Relaxed surfaces of TiWC2 (R-3m)

Miller indices refer to the conventional cell with roughly a = 3.0 Å, c = 15.2 Å. A slab's termination, or an adsorbate's site, needn't be the most stable one. Unless it was free, the lattice is the bulk crystal's, which may come from another functional.

A (10-14) slab (8 C, 4 Ti and 4 W atoms), relaxed in RPBE:
16
Lattice="3.0819 0 0 0 6.1899 0 0 0 21.2975" pbc="T T F"
C 0 0.029 7.318
C 0 3.067 7.313
Ti 1.541 4.643 7.461
W 1.541 1.535 7.551
C 1.541 1.529 9.529
C 1.541 4.642 9.511
W 0 3.127 9.609
Ti 0 6.134 9.627
Ti 1.541 1.59 11.671
W 1.541 4.597 11.689
C 0 0.006 11.768
C 0 3.082 11.787
W 0 0 13.747
Ti 0 3.081 13.837
C 1.541 1.506 13.979
C 1.541 4.658 13.985

A (10-14) slab with H added as an adsorbate (16 C, 1 H, 8 Ti and 8 W atoms), relaxed in RPBE with the first 16 atoms held:
33
Lattice="6.1639 0 0 0 6.1899 0 0 0 21.2975" pbc="T T F"
C 0 0.029 6.068
C 3.082 0.029 6.068
C 0 3.067 6.063
C 3.082 3.067 6.063
Ti 1.541 4.643 6.211
Ti 4.623 4.643 6.211
W 1.541 1.535 6.301
W 4.623 1.535 6.301
C 1.541 1.529 8.279
C 4.623 1.529 8.279
C 1.541 4.642 8.261
C 4.623 4.642 8.261
W 0 3.127 8.359
W 3.082 3.127 8.359
Ti 0 6.134 8.377
Ti 3.082 6.134 8.377
Ti 1.501 1.528 10.443
Ti 4.663 1.528 10.443
W 1.429 4.633 10.45
W 4.735 4.633 10.45
C 0 0.041 10.465
C 0 3.037 10.548
C 3.082 3.108 10.504
C 3.082 6.161 10.529
Ti 3.082 3.082 12.531
W 3.082 6.184 12.501
Ti 0 3.047 12.61
W 0 6.149 12.647
C 1.559 1.5 12.702
C 4.605 1.5 12.702
C 1.546 4.631 12.722
C 4.618 4.631 12.722
H 0 0.008 14.41

A (10-14) slab with H added as an adsorbate (16 C, 1 H, 8 Ti and 8 W atoms), relaxed in RPBE with the first 16 atoms held:
33
Lattice="6.1639 0 0 0 6.1899 0 0 0 21.2975" pbc="T T F"
C 0 0.029 6.068
C 3.082 0.029 6.068
C 0 3.067 6.063
C 3.082 3.067 6.063
Ti 1.541 4.643 6.211
Ti 4.623 4.643 6.211
W 1.541 1.535 6.301
W 4.623 1.535 6.301
C 1.541 1.529 8.279
C 4.623 1.529 8.279
C 1.541 4.642 8.261
C 4.623 4.642 8.261
W 0 3.127 8.359
W 3.082 3.127 8.359
Ti 0 6.134 8.377
Ti 3.082 6.134 8.377
Ti 1.536 1.579 10.376
Ti 4.634 1.592 10.429
W 1.496 4.612 10.445
W 4.664 4.606 10.444
C 0.001 0.024 10.517
C 0.007 3.066 10.545
C 3.078 3.101 10.534
C 3.082 6.186 10.516
W 3.096 6.181 12.496
W 6.147 6.187 12.507
Ti 3.117 3.134 12.567
Ti 6.133 3.123 12.588
C 4.62 1.523 12.737
C 1.541 4.666 12.733
C 4.623 4.682 12.75
C 1.542 1.493 13.049
H 1.552 1.848 14.117

A (10-14) slab with H added as an adsorbate (16 C, 1 H, 8 Ti and 8 W atoms), relaxed in RPBE with the first 16 atoms held:
33
Lattice="6.1639 0 0 0 6.1899 0 0 0 21.2975" pbc="T T F"
C 0 0.029 6.068
C 3.082 0.029 6.068
C 0 3.067 6.063
C 3.082 3.067 6.063
Ti 1.541 4.643 6.211
Ti 4.623 4.643 6.211
W 1.541 1.535 6.301
W 4.623 1.535 6.301
C 1.541 1.529 8.279
C 4.623 1.529 8.279
C 1.541 4.642 8.261
C 4.623 4.642 8.261
W 0 3.127 8.359
W 3.082 3.127 8.359
Ti 0 6.134 8.377
Ti 3.082 6.134 8.377
Ti 1.529 1.588 10.416
Ti 4.631 1.584 10.394
W 4.694 4.603 10.437
C 6.16 0.035 10.5
C 0.001 3.055 10.543
C 3.082 3.109 10.528
W 1.478 4.614 10.475
C 3.085 6.177 10.506
W 0 0.02 12.492
W 3.091 0.017 12.481
Ti 3.124 3.054 12.549
Ti 6.125 3.033 12.58
C 1.546 1.515 12.717
C 4.623 1.511 12.718
C 4.628 4.662 12.731
C 1.545 4.705 12.931
H 1.543 4.089 13.885

A (10-14) slab (16 C, 8 Ti and 8 W atoms), relaxed in RPBE with the first 16 atoms held:
32
Lattice="6.1639 0 0 0 6.1899 0 0 0 21.2975" pbc="T T F"
C 0 0.029 6.068
C 3.082 0.029 6.068
C 0 3.067 6.063
C 3.082 3.067 6.063
Ti 1.541 4.643 6.211
Ti 4.623 4.643 6.211
W 1.541 1.535 6.301
W 4.623 1.535 6.301
C 1.541 1.529 8.279
C 4.623 1.529 8.279
C 1.541 4.642 8.261
C 4.623 4.642 8.261
W 0 3.127 8.359
W 3.082 3.127 8.359
Ti 0 6.134 8.377
Ti 3.082 6.134 8.377
Ti 1.528 1.588 10.423
Ti 4.636 1.588 10.423
W 1.468 4.598 10.439
W 4.696 4.598 10.439
C 0 0.031 10.517
C 0 3.051 10.542
C 3.082 3.108 10.527
C 3.082 6.173 10.519
W 0 0.009 12.503
W 3.082 6.182 12.488
Ti 0 3.076 12.6
Ti 3.082 3.085 12.569
C 1.543 1.506 12.727
C 4.621 1.506 12.727
C 1.54 4.657 12.732
C 4.624 4.657 12.732

A (10-14) slab with N added as an adsorbate (16 C, 1 N, 8 Ti and 8 W atoms), relaxed in RPBE with the first 16 atoms held:
33
Lattice="6.1639 0 0 0 6.1899 0 0 0 21.2975" pbc="T T F"
C 0 0.029 6.068
C 3.082 0.029 6.068
C 0 3.067 6.063
C 3.082 3.067 6.063
Ti 1.541 4.643 6.211
Ti 4.623 4.643 6.211
W 1.541 1.535 6.301
W 4.623 1.535 6.301
C 1.541 1.529 8.279
C 4.623 1.529 8.279
C 1.541 4.642 8.261
C 4.623 4.642 8.261
W 0 3.127 8.359
W 3.082 3.127 8.359
Ti 0 6.134 8.377
Ti 3.082 6.134 8.377
Ti 4.612 1.575 10.431
W 1.577 4.586 10.362
Ti 1.549 1.608 10.466
C 0.002 3.093 10.549
W 4.58 4.555 10.458
C 0.005 6.158 10.514
C 3.075 6.182 10.512
C 3.075 3.062 10.557
W 3.099 0.008 12.507
W 6.141 0.005 12.498
C 1.536 1.42 12.635
Ti 3.12 3.024 12.681
Ti 6.112 3.032 12.661
C 4.62 1.488 12.756
C 4.615 4.625 12.755
C 1.536 4.773 13.255
N 1.532 3.677 13.938

A (10-14) slab with N added as an adsorbate (16 C, 1 N, 8 Ti and 8 W atoms), relaxed in RPBE with the first 16 atoms held:
33
Lattice="6.1639 0 0 0 6.1899 0 0 0 21.2975" pbc="T T F"
C 0 0.029 6.068
C 3.082 0.029 6.068
C 0 3.067 6.063
C 3.082 3.067 6.063
Ti 1.541 4.643 6.211
Ti 4.623 4.643 6.211
W 1.541 1.535 6.301
W 4.623 1.535 6.301
C 1.541 1.529 8.279
C 4.623 1.529 8.279
C 1.541 4.642 8.261
C 4.623 4.642 8.261
W 0 3.127 8.359
W 3.082 3.127 8.359
Ti 0 6.134 8.377
Ti 3.082 6.134 8.377
Ti 1.524 1.569 10.387
W 4.669 4.585 10.424
C 6.158 0.005 10.52
Ti 4.648 1.584 10.456
C 3.071 3.093 10.518
W 1.474 4.602 10.462
C 3.079 6.18 10.515
C 0.011 3.05 10.554
W 3.141 0.005 12.499
C 4.553 1.519 12.626
Ti 3.118 3.143 12.559
W 6.124 6.09 12.563
Ti 6.139 3.09 12.671
C 4.632 4.642 12.742
C 1.535 4.645 12.778
C 1.665 1.445 13.154
N 0.59 1.438 13.905
